Crystal record: BaCaAl4Se4Te4 (C222)

This crystal was modelled from BaAl2Se2Te2 (Cccm; itself a constructed crystal) by replacing 50% of the Ba by Ca in an ordered pattern.

HSE06: hybrid DFT (VASP), gave the structure
r2SCAN: meta-GGA DFT (VASP), relaxed for itself
MACE-MPA-0: machine-learned potential, relaxed for itself

Computing times, on virtual CPUs of a shared Intel Xeon server
Method | k-points | One run
HSE06 (VASP) | 4×4×2 | 32 min on 16 CPUs
r2SCAN (VASP) | 5×5×2 | 4 min on 6 CPUs
r2SCAN+D3(BJ) (VASP) | 5×5×2 | 9.2 min on 2 CPUs
mBEEF (VASP) | 5×5×2 | 3.5 min on 6 CPUs
B1WC (VASP) | 3×3×1 | 3.2 min on 6 CPUs
MACE-MPA-0 | n/a | under 1 s on 1 CPU
One run is the wall time to compute the 14-atom cell from scratch, at fixed geometry with those k-points, plus any analysis of its bands, orbitals and charges, which differs between methods. Semilocal runs correct the energies, forces and stresses of HSE06 (VASP) for a coarse k-mesh, and a single run's time leaves them out.

Spin-orbit coupling is left out of the properties listed below, though the crystal holds Te. The HSE06 k-mesh is coarse, which can put its gap about 0.1 eV off.

The crystal is orthorhombic (C222). Its primitive cell in fractional coordinates:
a, b, c = 6.64, 6.64, 11.492 Å; α, β, γ = 90°, 90°, 121.34°
Al 0.7603 0.2728 0.0115
Al 0.2397 0.7272 0.0115
Al 0.2728 0.7603 0.4885
Al 0.7272 0.2397 0.4885
Se 0 0.5 0.1715
Se 0 0.5 0.849
Se 0.5 0 0.3285
Se 0.5 0 0.651
Te 0.3208 0.1622 0.0132
Te 0.6792 0.8378 0.0132
Te 0.1622 0.3208 0.4868
Te 0.8378 0.6792 0.4868
Ca 0 0 0.25
Ba 0 0 0.75

At 0 K, PBEsol in the program VASP finds a vibration that is very soft or unstable.

Band gap (eV): HSE06 gives 2.87, r2SCAN gives 2.47
Formation energy (eV/atom): HSE06 gives −1.197, r2SCAN gives −1.212, MACE-MPA-0 gives −1.046
Volume per atom (Å³): HSE06 gives 30.91, r2SCAN gives 31.09, MACE-MPA-0 gives 31.95
Harmonic-mean electron mass (m_e): r2SCAN gives 0.445
Harmonic-mean hole mass (m_e): r2SCAN gives 0.63

In HSE06 the gap is indirect; the valence edge is mainly Te p and Se p. Local-orbital LDA in the program SIESTA disagrees on the volume per atom, giving 28.51 Å³.